Relaxed structures from a DFT study of W on Ir's site at the 1/2⟨110⟩ edge dislocation in Ir (Fm-3m)

They can include metastable forms and reference structures, such as a clean host or a free molecule. Learned potentials proposed many of the starting structures, and made any amorphous part.

The defect in the dipole's cell (Ir743W), relaxed in PBEsol with the first 502 atoms held:
744
Lattice="42.242 0 0 0.0701 26.5451 2.3458 0 0 9.383" pbc="T T T"
Ir 19.674 1.133 0.743
Ir 16.853 1.278 0.72
Ir 14.026 1.4 0.69
Ir 28.224 7.383 0.734
Ir 30.926 7.353 0.733
Ir 33.63 7.372 0.733
Ir 36.332 7.435 0.734
Ir 25.526 7.457 0.736
Ir 39.026 7.532 0.736
Ir 22.84 7.565 0.741
Ir 41.702 7.654 0.747
Ir 30.897 0.72 0.81
Ir 33.708 0.748 0.805
Ir 28.086 0.762 0.802
Ir 36.507 0.834 0.788
Ir 25.286 0.861 0.784
Ir 22.484 0.992 0.763
Ir 39.303 0.955 0.769
Ir 42.103 1.085 0.75
Ir 20.177 7.7 0.76
Ir 2.107 7.796 0.775
Ir 17.555 7.863 0.803
Ir 4.707 7.96 0.83
Ir 7.276 8.044 0.896
Ir 9.841 8.022 0.949
Ir 12.414 8.031 0.931
Ir 14.977 8.009 0.867
Ir 6.8 3.602 1.431
Ir 9.733 3.622 1.377
Ir 12.665 3.618 1.392
Ir 26.747 3.003 1.547
Ir 23.969 3.109 1.533
Ir 37.836 3.08 1.538
Ir 21.181 3.238 1.515
Ir 40.616 3.198 1.523
Ir 1.162 3.329 1.503
Ir 18.383 3.382 1.49
Ir 3.962 3.468 1.474
Ir 15.565 3.534 1.456
Ir 26.924 9.634 1.507
Ir 29.598 9.582 1.502
Ir 32.273 9.576 1.502
Ir 34.949 9.616 1.505
Ir 24.257 9.728 1.515
Ir 37.622 9.698 1.511
Ir 40.283 9.813 1.522
Ir 0.686 9.95 1.541
Ir 21.604 9.854 1.529
Ir 32.251 16.246 1.454
Ir 27.051 16.293 1.478
Ir 29.657 16.252 1.456
Ir 34.857 16.272 1.474
Ir 24.436 16.409 1.514
Ir 37.472 16.372 1.509
Ir 21.813 16.566 1.547
Ir 29.52 2.937 1.554
Ir 32.292 2.931 1.555
Ir 35.063 2.984 1.55
Ir 18.97 10.005 1.554
Ir 13.737 10.248 1.623
Ir 16.351 10.158 1.589
Ir 19.172 16.71 1.567
Ir 8.284 5.759 2.011
Ir 11.192 5.761 1.983
Ir 14.15 5.728 2.069
Ir 30.959 18.503 2.138
Ir 17.116 5.632 2.23
Ir 5.264 5.703 2.182
Ir 25.824 18.547 2.247
Ir 28.391 18.484 2.179
Ir 33.528 18.474 2.174
Ir 36.094 18.517 2.24
Ir 30.916 5.138 2.314
Ir 25.435 5.249 2.306
Ir 28.178 5.171 2.312
Ir 33.652 5.159 2.313
Ir 36.393 5.227 2.308
Ir 39.138 5.327 2.3
Ir 22.684 5.359 2.296
Ir 41.892 5.447 2.288
Ir 19.923 5.49 2.277
Ir 2.424 5.579 2.26
Ir 28.289 11.823 2.272
Ir 30.942 11.795 2.265
Ir 33.597 11.81 2.27
Ir 25.635 11.898 2.285
Ir 36.253 11.873 2.282
Ir 22.99 12.017 2.301
Ir 38.904 11.98 2.296
Ir 20.355 12.164 2.323
Ir 23.235 18.714 2.306
Ir 20.597 18.867 2.339
Ir 21.048 25.434 2.341
Ir 18.241 25.573 2.321
Ir 17.726 12.317 2.352
Ir 29.523 25.076 2.418
Ir 32.396 25.071 2.42
Ir 35.229 25.132 2.395
Ir 26.69 25.154 2.39
Ir 23.864 25.29 2.364
Ir 38.052 25.254 2.368
Ir 29.635 14.025 3.025
Ir 32.262 14.019 3.023
Ir 27.004 14.073 3.048
Ir 34.894 14.053 3.044
Ir 26.686 0.806 3.139
Ir 35.109 0.785 3.143
Ir 23.885 0.924 3.119
Ir 37.904 0.892 3.124
Ir 40.702 1.019 3.105
Ir 21.08 1.062 3.099
Ir 18.266 1.205 3.077
Ir 15.44 1.345 3.052
Ir 26.874 7.415 3.08
Ir 29.575 7.362 3.079
Ir 32.278 7.357 3.079
Ir 34.981 7.399 3.079
Ir 24.181 7.507 3.083
Ir 37.68 7.48 3.08
Ir 21.505 7.63 3.094
Ir 40.367 7.59 3.086
Ir 0.788 7.722 3.104
Ir 18.86 7.777 3.123
Ir 3.413 7.877 3.145
Ir 37.529 14.145 3.074
Ir 24.372 14.179 3.08
Ir 21.742 14.33 3.109
Ir 19.109 14.479 3.132
Ir 19.435 21.139 3.143
Ir 29.49 0.733 3.153
Ir 32.305 0.725 3.155
Ir 16.264 7.949 3.179
Ir 5.994 8.019 3.209
Ir 13.695 8.034 3.247
Ir 36.879 20.834 3.233
Ir 25.017 20.865 3.222
Ir 22.2 21.005 3.166
Ir 8.557 8.041 3.273
Ir 11.129 8.018 3.297
Ir 28.017 20.781 3.396
Ir 33.872 20.767 3.407
Ir 30.95 20.757 3.455
Ir 8.262 3.624 3.741
Ir 11.193 3.619 3.722
Ir 19.783 3.308 3.849
Ir 2.56 3.398 3.836
Ir 5.374 3.54 3.803
Ir 16.979 3.456 3.82
Ir 14.134 3.597 3.773
Ir 28.261 9.602 3.85
Ir 30.936 9.573 3.847
Ir 33.611 9.59 3.849
Ir 30.954 16.247 3.798
Ir 25.744 16.341 3.842
Ir 28.356 16.264 3.81
Ir 33.552 16.252 3.807
Ir 36.164 16.313 3.837
Ir 30.906 2.926 3.9
Ir 28.134 2.964 3.897
Ir 33.677 2.951 3.899
Ir 36.449 3.028 3.89
Ir 25.36 3.052 3.886
Ir 39.225 3.137 3.877
Ir 22.576 3.172 3.871
Ir 42.009 3.262 3.859
Ir 25.59 9.676 3.856
Ir 36.286 9.652 3.853
Ir 22.928 9.787 3.867
Ir 38.954 9.752 3.861
Ir 20.285 9.927 3.886
Ir 41.608 9.879 3.876
Ir 17.659 10.085 3.916
Ir 38.783 16.446 3.872
Ir 23.126 16.487 3.878
Ir 20.495 16.641 3.904
Ir 17.845 16.773 3.92
Ir 20.944 23.258 3.926
Ir 18.154 23.39 3.906
Ir 15.043 10.213 3.953
Ir 35.338 22.936 3.996
Ir 26.57 22.961 3.989
Ir 23.743 23.113 3.952
Ir 38.165 23.075 3.957
Ir 29.488 22.9 4.053
Ir 32.415 22.896 4.056
Ir 9.744 5.763 4.33
Ir 6.777 5.737 4.43
Ir 12.648 5.752 4.35
Ir 15.676 5.691 4.517
Ir 29.673 18.494 4.498
Ir 32.246 18.492 4.493
Ir 24.061 5.301 4.647
Ir 37.765 5.274 4.65
Ir 21.305 5.423 4.634
Ir 40.514 5.385 4.641
Ir 1.031 5.513 4.623
Ir 3.833 5.646 4.58
Ir 18.526 5.561 4.604
Ir 29.616 11.803 4.613
Ir 32.269 11.797 4.612
Ir 34.925 11.836 4.621
Ir 26.962 11.855 4.624
Ir 37.58 11.921 4.634
Ir 24.311 11.953 4.638
Ir 27.109 18.498 4.558
Ir 34.81 18.48 4.551
Ir 24.535 18.626 4.624
Ir 37.382 18.587 4.618
Ir 29.547 5.148 4.66
Ir 32.284 5.142 4.66
Ir 26.807 5.205 4.655
Ir 35.022 5.188 4.657
Ir 40.225 12.045 4.651
Ir 21.671 12.089 4.657
Ir 19.04 12.241 4.683
Ir 16.41 12.382 4.713
Ir 21.922 18.794 4.672
Ir 19.265 18.933 4.693
Ir 25.277 25.217 4.721
Ir 36.641 25.188 4.726
Ir 39.46 25.323 4.703
Ir 22.454 25.363 4.698
Ir 19.644 25.504 4.677
Ir 16.84 25.638 4.656
Ir 28.104 25.104 4.752
Ir 30.959 25.069 4.769
Ir 33.817 25.09 4.755
Ir 19.675 1.132 5.434
Ir 42.103 1.085 5.442
Ir 16.853 1.279 5.411
Ir 14.027 1.4 5.381
Ir 28.224 7.383 5.425
Ir 30.926 7.353 5.424
Ir 33.63 7.372 5.425
Ir 36.332 7.435 5.425
Ir 25.526 7.457 5.427
Ir 39.026 7.532 5.428
Ir 22.84 7.565 5.433
Ir 41.702 7.653 5.439
Ir 28.32 14.043 5.38
Ir 30.949 14.017 5.367
Ir 33.577 14.03 5.377
Ir 25.687 14.118 5.41
Ir 36.212 14.091 5.404
Ir 38.845 14.211 5.434
Ir 23.057 14.252 5.441
Ir 30.897 0.719 5.501
Ir 33.708 0.748 5.496
Ir 28.086 0.762 5.494
Ir 36.507 0.834 5.479
Ir 25.286 0.861 5.475
Ir 22.484 0.992 5.455
Ir 39.303 0.955 5.46
Ir 20.177 7.7 5.451
Ir 2.107 7.796 5.467
Ir 17.555 7.863 5.494
Ir 4.706 7.96 5.521
Ir 20.427 14.406 5.467
Ir 17.789 14.546 5.487
Ir 23.603 20.935 5.532
Ir 38.296 20.897 5.538
Ir 20.814 21.075 5.497
Ir 18.057 21.2 5.483
Ir 7.276 8.044 5.588
Ir 9.841 8.022 5.641
Ir 12.414 8.031 5.622
Ir 14.977 8.009 5.559
Ir 26.485 20.814 5.643
Ir 35.393 20.793 5.664
Ir 29.5 20.763 5.789
Ir 32.4 20.757 5.793
Ir 15.564 3.534 6.148
Ir 6.8 3.602 6.122
Ir 9.733 3.622 6.068
Ir 12.665 3.618 6.084
Ir 32.252 16.246 6.146
Ir 29.657 16.252 6.147
Ir 29.52 2.937 6.245
Ir 32.292 2.931 6.246
Ir 26.747 3.003 6.238
Ir 35.063 2.984 6.241
Ir 23.969 3.109 6.225
Ir 37.836 3.08 6.229
Ir 21.181 3.238 6.207
Ir 40.616 3.198 6.214
Ir 1.162 3.329 6.194
Ir 18.384 3.381 6.181
Ir 3.962 3.468 6.166
Ir 26.924 9.634 6.198
Ir 29.598 9.582 6.194
Ir 32.273 9.576 6.193
Ir 34.949 9.616 6.197
Ir 24.257 9.728 6.206
Ir 37.622 9.698 6.203
Ir 40.283 9.813 6.213
Ir 0.686 9.95 6.232
Ir 21.604 9.854 6.221
Ir 18.97 10.005 6.245
Ir 27.051 16.293 6.17
Ir 34.857 16.272 6.165
Ir 24.436 16.409 6.206
Ir 37.472 16.372 6.201
Ir 21.813 16.566 6.238
Ir 13.737 10.248 6.314
Ir 16.351 10.158 6.28
Ir 19.172 16.71 6.259
Ir 25.15 23.037 6.315
Ir 36.757 23.004 6.319
Ir 22.343 23.187 6.283
Ir 19.548 23.326 6.261
Ir 28.011 22.911 6.367
Ir 30.954 22.9 6.408
Ir 33.889 22.899 6.375
Ir 8.284 5.759 6.702
Ir 11.192 5.761 6.675
Ir 14.15 5.728 6.76
Ir 30.959 18.503 6.829
Ir 17.116 5.632 6.922
Ir 5.264 5.703 6.873
Ir 25.824 18.547 6.938
Ir 28.391 18.484 6.871
Ir 33.528 18.475 6.865
Ir 36.094 18.518 6.931
Ir 30.916 5.138 7.006
Ir 25.435 5.249 6.998
Ir 28.178 5.17 7.004
Ir 33.652 5.159 7.005
Ir 36.393 5.227 7
Ir 39.138 5.327 6.992
Ir 22.684 5.359 6.987
Ir 41.892 5.447 6.98
Ir 19.923 5.49 6.968
Ir 2.424 5.579 6.952
Ir 28.289 11.823 6.963
Ir 30.942 11.795 6.957
Ir 33.597 11.81 6.962
Ir 25.635 11.898 6.976
Ir 36.253 11.873 6.973
Ir 22.99 12.017 6.993
Ir 38.904 11.98 6.988
Ir 20.355 12.164 7.015
Ir 17.726 12.317 7.043
Ir 23.235 18.714 6.997
Ir 20.597 18.867 7.031
Ir 21.048 25.434 7.033
Ir 18.241 25.573 7.013
Ir 29.523 25.076 7.109
Ir 32.396 25.071 7.111
Ir 35.229 25.132 7.087
Ir 26.691 25.154 7.082
Ir 23.864 25.29 7.055
Ir 38.052 25.254 7.06
Ir 15.44 1.345 7.743
Ir 29.635 14.025 7.717
Ir 32.262 14.019 7.715
Ir 27.004 14.073 7.74
Ir 34.894 14.053 7.735
Ir 29.49 0.733 7.845
Ir 32.305 0.726 7.846
Ir 26.686 0.806 7.831
Ir 35.109 0.785 7.834
Ir 23.885 0.924 7.811
Ir 37.904 0.892 7.816
Ir 40.702 1.019 7.797
Ir 21.08 1.062 7.791
Ir 18.266 1.205 7.769
Ir 26.874 7.415 7.772
Ir 29.575 7.362 7.77
Ir 32.278 7.357 7.77
Ir 34.981 7.399 7.771
Ir 24.181 7.507 7.775
Ir 37.68 7.48 7.772
Ir 21.505 7.63 7.786
Ir 40.367 7.59 7.777
Ir 0.788 7.722 7.796
Ir 18.86 7.777 7.815
Ir 3.413 7.877 7.837
Ir 37.529 14.145 7.766
Ir 24.372 14.179 7.771
Ir 21.742 14.33 7.801
Ir 19.109 14.479 7.824
Ir 19.435 21.139 7.835
Ir 16.264 7.949 7.87
Ir 5.994 8.019 7.9
Ir 13.695 8.034 7.938
Ir 36.879 20.834 7.925
Ir 25.017 20.865 7.913
Ir 22.2 21.005 7.857
Ir 8.558 8.041 7.964
Ir 11.129 8.018 7.988
Ir 28.017 20.781 8.088
Ir 30.95 20.757 8.147
Ir 33.872 20.767 8.099
Ir 8.262 3.625 8.433
Ir 11.194 3.619 8.413
Ir 19.783 3.308 8.541
Ir 2.56 3.398 8.527
Ir 5.374 3.54 8.494
Ir 16.979 3.456 8.511
Ir 14.134 3.597 8.465
Ir 28.261 9.602 8.542
Ir 30.935 9.573 8.539
Ir 33.611 9.59 8.54
Ir 25.59 9.676 8.547
Ir 36.286 9.652 8.545
Ir 30.954 16.247 8.49
Ir 25.744 16.341 8.533
Ir 28.356 16.264 8.501
Ir 33.552 16.252 8.499
Ir 36.164 16.312 8.528
Ir 30.906 2.926 8.592
Ir 28.134 2.964 8.589
Ir 33.677 2.951 8.591
Ir 36.449 3.028 8.582
Ir 25.359 3.052 8.578
Ir 39.225 3.137 8.568
Ir 22.576 3.172 8.562
Ir 42.009 3.262 8.551
Ir 22.928 9.787 8.558
Ir 38.954 9.752 8.553
Ir 20.285 9.927 8.577
Ir 41.608 9.879 8.567
Ir 17.659 10.085 8.608
Ir 15.043 10.213 8.644
Ir 38.783 16.446 8.564
Ir 23.126 16.487 8.569
Ir 20.495 16.641 8.596
Ir 17.845 16.773 8.612
Ir 23.743 23.113 8.644
Ir 38.165 23.075 8.649
Ir 20.944 23.258 8.617
Ir 18.154 23.39 8.598
Ir 29.487 22.9 8.744
Ir 32.415 22.896 8.747
Ir 35.338 22.936 8.687
Ir 26.57 22.961 8.68
Ir 9.744 5.764 9.022
Ir 12.648 5.752 9.041
Ir 6.776 5.737 9.122
Ir 15.676 5.691 9.209
Ir 27.109 18.498 9.25
Ir 29.673 18.494 9.189
Ir 32.246 18.492 9.185
Ir 34.81 18.48 9.243
Ir 26.807 5.205 9.347
Ir 35.022 5.188 9.348
Ir 24.061 5.301 9.339
Ir 37.765 5.274 9.342
Ir 21.305 5.423 9.326
Ir 40.515 5.385 9.332
Ir 1.031 5.513 9.315
Ir 3.833 5.646 9.271
Ir 18.526 5.561 9.295
Ir 29.616 11.803 9.304
Ir 32.269 11.797 9.303
Ir 34.925 11.836 9.313
Ir 26.962 11.855 9.315
Ir 37.58 11.921 9.326
Ir 24.311 11.953 9.33
Ir 40.225 12.045 9.342
Ir 21.671 12.089 9.349
Ir 24.535 18.626 9.316
Ir 37.382 18.586 9.31
Ir 16.84 25.638 9.348
Ir 29.547 5.148 9.351
Ir 32.284 5.142 9.352
Ir 19.04 12.241 9.374
Ir 16.41 12.382 9.404
Ir 21.922 18.794 9.363
Ir 19.265 18.933 9.385
Ir 28.104 25.105 9.444
Ir 33.817 25.09 9.447
Ir 25.277 25.217 9.413
Ir 36.641 25.188 9.417
Ir 39.46 25.323 9.395
Ir 22.454 25.363 9.389
Ir 19.644 25.504 9.369
Ir 30.959 25.069 9.461
Ir 28.32 14.043 10.071
Ir 30.949 14.017 10.059
Ir 33.577 14.03 10.068
Ir 25.687 14.118 10.101
Ir 36.212 14.091 10.096
Ir 38.845 14.211 10.126
Ir 23.057 14.252 10.132
Ir 20.427 14.406 10.159
Ir 17.789 14.546 10.179
Ir 23.603 20.935 10.224
Ir 38.296 20.897 10.23
Ir 20.814 21.075 10.189
Ir 18.057 21.2 10.175
Ir 26.485 20.814 10.335
Ir 35.392 20.793 10.356
Ir 29.5 20.763 10.481
Ir 32.401 20.757 10.484
Ir 25.15 23.037 11.006
Ir 36.757 23.004 11.011
Ir 22.343 23.187 10.975
Ir 19.548 23.326 10.952
Ir 28.011 22.911 11.059
Ir 30.954 22.9 11.099
Ir 33.889 22.899 11.067
Ir 2.668 1.221 0.73
Ir 5.489 1.353 0.707
Ir 8.314 1.44 0.678
Ir 11.181 1.451 0.668
Ir 40.095 16.521 1.542
Ir 3.313 10.099 1.571
Ir 5.931 10.223 1.606
Ir 8.54 10.271 1.633
Ir 11.136 10.271 1.638
Ir 0.491 16.663 1.564
Ir 3.151 16.787 1.577
Ir 16.514 16.827 1.579
Ir 5.825 16.893 1.589
Ir 8.49 16.947 1.591
Ir 11.168 16.945 1.589
Ir 13.845 16.907 1.586
Ir 41.544 12.114 2.315
Ir 1.936 12.261 2.339
Ir 38.682 18.671 2.3
Ir 41.312 18.822 2.337
Ir 40.863 25.39 2.347
Ir 1.423 25.523 2.328
Ir 4.221 25.65 2.308
Ir 7.017 25.747 2.29
Ir 15.441 25.697 2.3
Ir 9.824 25.801 2.28
Ir 12.638 25.779 2.284
Ir 4.569 12.393 2.37
Ir 15.094 12.433 2.384
Ir 7.204 12.48 2.399
Ir 9.835 12.501 2.416
Ir 12.462 12.49 2.409
Ir 1.722 18.95 2.353
Ir 17.923 18.994 2.352
Ir 4.44 19.057 2.358
W 7.128 19.133 2.358
Ir 15.235 19.092 2.356
Ir 9.819 19.167 2.358
Ir 12.552 19.152 2.358
Ir 6.901 1.403 3.039
Ir 12.607 1.434 3.022
Ir 9.743 1.452 3.014
Ir 1.266 1.151 3.086
Ir 4.076 1.29 3.065
Ir 40.161 14.284 3.102
Ir 0.554 14.43 3.125
Ir 3.198 14.563 3.143
Ir 16.466 14.604 3.149
Ir 0.224 21.095 3.147
Ir 2.981 21.212 3.136
Ir 5.732 21.298 3.125
Ir 13.94 21.341 3.126
Ir 16.683 21.255 3.132
Ir 8.455 21.359 3.12
Ir 11.198 21.38 3.123
Ir 5.85 14.664 3.157
Ir 8.503 14.718 3.168
Ir 11.157 14.725 3.17
Ir 13.813 14.688 3.163
Ir 39.699 20.964 3.17
Ir 2.001 10.024 3.9
Ir 4.623 10.169 3.934
Ir 41.413 16.595 3.9
Ir 1.819 16.731 3.916
Ir 4.481 16.837 3.929
Ir 7.156 16.927 3.924
Ir 9.833 16.945 3.937
Ir 12.506 16.935 3.932
Ir 15.18 16.873 3.929
Ir 40.961 23.214 3.931
Ir 1.505 23.343 3.911
Ir 4.271 23.475 3.902
Ir 7.059 23.549 3.884
Ir 15.376 23.502 3.893
Ir 9.844 23.612 3.886
Ir 12.603 23.576 3.884
Ir 7.237 10.257 3.967
Ir 9.84 10.273 3.983
Ir 12.435 10.265 3.979
Ir 5.62 25.706 4.644
Ir 14.042 25.746 4.637
Ir 8.418 25.784 4.629
Ir 11.234 25.799 4.627
Ir 0.62 12.188 4.672
Ir 3.252 12.332 4.699
Ir 5.886 12.442 4.73
Ir 13.777 12.469 4.744
Ir 39.989 18.75 4.669
Ir 0.399 18.889 4.695
Ir 3.082 19.008 4.7
Ir 16.583 19.047 4.701
Ir 5.783 19.099 4.692
Ir 13.888 19.127 4.705
Ir 8.473 19.155 4.691
Ir 11.182 19.167 4.702
Ir 42.263 25.458 4.684
Ir 2.821 25.588 4.665
Ir 8.521 12.493 4.755
Ir 11.148 12.501 4.76
Ir 2.668 1.221 5.423
Ir 5.488 1.354 5.398
Ir 8.315 1.441 5.369
Ir 11.181 1.45 5.361
Ir 41.478 14.358 5.46
Ir 1.873 14.498 5.48
Ir 4.523 14.619 5.496
Ir 7.176 14.676 5.522
Ir 9.83 14.727 5.517
Ir 12.486 14.711 5.513
Ir 15.14 14.652 5.502
Ir 41.088 21.03 5.501
Ir 1.606 21.155 5.485
Ir 4.352 21.264 5.474
Ir 7.094 21.345 5.476
Ir 15.31 21.301 5.474
Ir 9.831 21.382 5.465
Ir 12.566 21.366 5.468
Ir 40.095 16.521 6.233
Ir 16.764 23.45 6.244
Ir 5.671 23.507 6.232
Ir 13.988 23.544 6.232
Ir 8.446 23.577 6.224
Ir 11.217 23.593 6.23
Ir 3.313 10.1 6.261
Ir 5.93 10.222 6.298
Ir 8.541 10.269 6.324
Ir 11.137 10.271 6.329
Ir 0.492 16.665 6.256
Ir 3.149 16.788 6.267
Ir 16.514 16.828 6.271
Ir 5.82 16.884 6.277
Ir 8.493 16.939 6.281
Ir 11.169 16.946 6.279
Ir 13.844 16.909 6.277
Ir 39.565 23.145 6.288
Ir 0.115 23.28 6.266
Ir 2.896 23.404 6.251
Ir 41.544 12.115 7.006
Ir 1.936 12.261 7.03
Ir 38.678 18.672 6.992
Ir 41.309 18.822 7.029
Ir 1.734 18.951 7.044
Ir 17.927 18.994 7.044
Ir 4.408 19.055 7.049
Ir 7.128 19.132 7.05
Ir 15.238 19.092 7.048
Ir 9.852 19.167 7.05
Ir 12.54 19.152 7.049
Ir 40.863 25.39 7.039
Ir 1.422 25.523 7.021
Ir 4.221 25.649 7.001
Ir 15.441 25.696 6.992
Ir 7.017 25.751 6.982
Ir 9.824 25.8 6.972
Ir 12.639 25.779 6.978
Ir 4.569 12.395 7.06
Ir 15.094 12.433 7.074
Ir 7.204 12.474 7.091
Ir 9.835 12.503 7.107
Ir 12.462 12.491 7.1
Ir 6.901 1.405 7.728
Ir 12.611 1.437 7.714
Ir 9.741 1.453 7.706
Ir 1.263 1.153 7.778
Ir 4.077 1.29 7.756
Ir 40.161 14.284 7.794
Ir 0.554 14.43 7.816
Ir 3.195 14.562 7.834
Ir 16.466 14.605 7.841
Ir 0.226 21.094 7.838
Ir 2.98 21.212 7.829
Ir 5.725 21.305 7.818
Ir 13.939 21.339 7.817
Ir 16.683 21.254 7.824
Ir 8.462 21.366 7.814
Ir 11.199 21.38 7.816
Ir 5.848 14.663 7.854
Ir 8.506 14.717 7.864
Ir 11.16 14.724 7.862
Ir 13.813 14.688 7.854
Ir 39.7 20.964 7.861
Ir 2.002 10.027 8.592
Ir 4.622 10.168 8.625
Ir 41.413 16.594 8.592
Ir 1.82 16.73 8.61
Ir 4.482 16.837 8.622
Ir 7.156 16.914 8.62
Ir 9.832 16.946 8.629
Ir 12.506 16.934 8.627
Ir 15.18 16.873 8.62
Ir 40.963 23.214 8.622
Ir 1.506 23.343 8.604
Ir 4.288 23.458 8.589
Ir 15.374 23.501 8.583
Ir 7.059 23.566 8.563
Ir 9.828 23.592 8.574
Ir 12.603 23.576 8.576
Ir 7.237 10.258 8.656
Ir 9.84 10.272 8.675
Ir 12.434 10.268 8.67
Ir 5.617 25.706 9.337
Ir 14.041 25.745 9.329
Ir 8.42 25.784 9.321
Ir 11.232 25.798 9.319
Ir 0.619 12.187 9.363
Ir 3.252 12.331 9.39
Ir 5.887 12.441 9.422
Ir 8.52 12.493 9.447
Ir 13.779 12.468 9.435
Ir 39.989 18.75 9.359
Ir 0.399 18.889 9.383
Ir 3.082 19.005 9.395
Ir 16.583 19.047 9.392
Ir 5.783 19.098 9.409
Ir 13.888 19.127 9.393
Ir 8.473 19.154 9.408
Ir 11.182 19.164 9.397
Ir 42.265 25.457 9.376
Ir 2.823 25.587 9.356
Ir 11.149 12.5 9.452
Ir 41.477 14.357 10.151
Ir 1.871 14.498 10.172
Ir 4.512 14.597 10.184
Ir 7.176 14.697 10.203
Ir 9.84 14.706 10.206
Ir 12.488 14.711 10.205
Ir 15.141 14.651 10.193
Ir 41.088 21.03 10.193
Ir 1.604 21.154 10.18
Ir 4.35 21.265 10.168
Ir 7.094 21.333 10.17
Ir 15.31 21.301 10.166
Ir 9.834 21.383 10.158
Ir 12.567 21.365 10.163
Ir 2.899 23.402 10.942
Ir 16.764 23.45 10.936
Ir 5.675 23.507 10.928
Ir 13.989 23.544 10.925
Ir 8.442 23.576 10.921
Ir 11.213 23.591 10.921
Ir 39.565 23.146 10.98
Ir 0.114 23.28 10.958
